Relaxed structures: Pm-3m CsBr(110) on R3m CsGeI3(11-20)

2 cells of CsBr(110) on 1 of CsGeI3(11-20), with [1-10] along [1-10-1]; the film is strained by +0.5% and −2.4% in the plane and +0.7% along its normal. The learned potential PET-MAD placed the film on the substrate, for up to three pairs of terminations. DFT then relaxed up to 6 Å on each side of the interface, with the rest of the substrate held and the rest of the film rigid, and the same atoms of each slab alone.

The interface (12 Br, 18 Cs, 6 Ge and 18 I atoms), relaxed in r2SCAN+rVV10:
54
Lattice="5.9553 0 0 0.2331 8.5009 0 0 0 56" pbc="T T F"
I 3.172 2.799 6.574
I 5.899 0.033 8.25
Ge 3.184 0.594 8.165
Cs 0.163 4.217 8.729
I 3.036 1.965 10.545
I 3.145 6.309 10.479
I 6.019 4.215 12.586
Ge 3.276 4.501 12.586
Cs 6.187 8.499 12.586
I 3.01 2.07 14.69
I 3.126 6.321 14.652
Ge 3.16 0.25 16.756
Cs 6.07 4.248 16.756
I 6.135 8.465 16.756
I 3.01 2.07 18.821
I 3.126 6.321 18.859
I 6.019 4.215 20.925
Ge 3.276 4.501 20.925
Cs 6.187 8.499 20.925
I 3.01 2.07 23.029
I 3.126 6.321 22.991
Ge 3.16 0.25 25.095
Cs 6.07 4.248 25.095
I 6.135 8.465 25.095
I 3.121 6.157 27.044
I 3.023 2.014 27.224
Cs 0.036 0.004 29.043
I 6.023 4.324 29.361
Ge 3.288 4.772 29.377
I 3.253 6.994 30.953
Br 0.125 2.667 34.09
Cs 3.161 4.81 34.208
Br 0.249 6.951 34.203
Cs 3.049 0.556 34.276
Cs 0.072 0.565 37.198
Br 3.107 2.69 37.211
Cs 0.186 4.809 37.179
Br 3.223 6.931 37.222
Cs 3.048 0.561 40.237
Br 0.129 2.686 40.237
Cs 3.165 4.811 40.237
Br 0.245 6.936 40.237
Cs 0.071 0.561 43.279
Br 3.106 2.686 43.279
Cs 0.187 4.811 43.279
Br 3.223 6.936 43.279
Cs 3.06 0.569 46.329
Br 0.123 2.682 46.333
Cs 3.176 4.819 46.329
Br 0.24 6.932 46.333
Cs 0.07 0.562 49.359
Br 3.104 2.685 49.372
Cs 0.187 4.813 49.359
Br 3.22 6.935 49.372

The strained slab of Pm-3m CsBr(110) alone (12 Br and 12 Cs atoms), relaxed in r2SCAN+rVV10:
24
Lattice="5.9553 0 0 0.2331 8.5009 0 0 0 28.8" pbc="T T F"
Cs 3.045 0.573 6.792
Br 0.126 2.696 6.778
Cs 3.157 4.818 6.802
Br 0.245 6.948 6.781
Cs 0.073 0.556 9.825
Br 3.106 2.693 9.819
Cs 0.189 4.819 9.834
Br 3.223 6.937 9.816
Cs 3.051 0.561 12.887
Br 0.132 2.687 12.887
Cs 3.167 4.812 12.887
Br 0.248 6.937 12.887
Cs 0.073 0.561 15.929
Br 3.109 2.687 15.929
Cs 0.19 4.812 15.929
Br 3.226 6.937 15.929
Cs 3.062 0.569 18.979
Br 0.126 2.682 18.983
Cs 3.179 4.82 18.979
Br 0.242 6.933 18.983
Cs 0.073 0.563 22.009
Br 3.106 2.685 22.022
Cs 0.189 4.813 22.009
Br 3.223 6.936 22.022
